Relaxed crystal structures

Cu2MgSiSe4 (Pmn21), relaxed in r2SCANh:
{"group": "Pmn2_1", "cell": {"a": 7.951, "b": 6.785, "c": 6.512}, "sites": [["Cu", "4b", 0.2473, 0.1774, 0], ["Mg", "2a", 0, 0.3464, 0.4887], ["Si", "2a", 0, 0.6764, 0.9917], ["Se", "2a", 0, 0.3554, 0.8864], ["Se", "2a", 0, 0.6957, 0.3428], ["Se", "4b", 0.2309, 0.8398, 0.869]]}

KCuIn2Se4 (Cmcm), relaxed in r2SCAN+rVV10:
{"group": "Cmcm", "cell": {"a": 3.971, "b": 13.576, "c": 14.466}, "sites": [["K", "4c", 0, 0.115, 0.25], ["Cu", "4c", 0, 0.8381, 0.25], ["In", "8f", 0, 0.3654, 0.0588], ["Se", "4a", 0, 0, 0], ["Se", "4c", 0, 0.4326, 0.25], ["Se", "8f", 0, 0.263, 0.609]]}
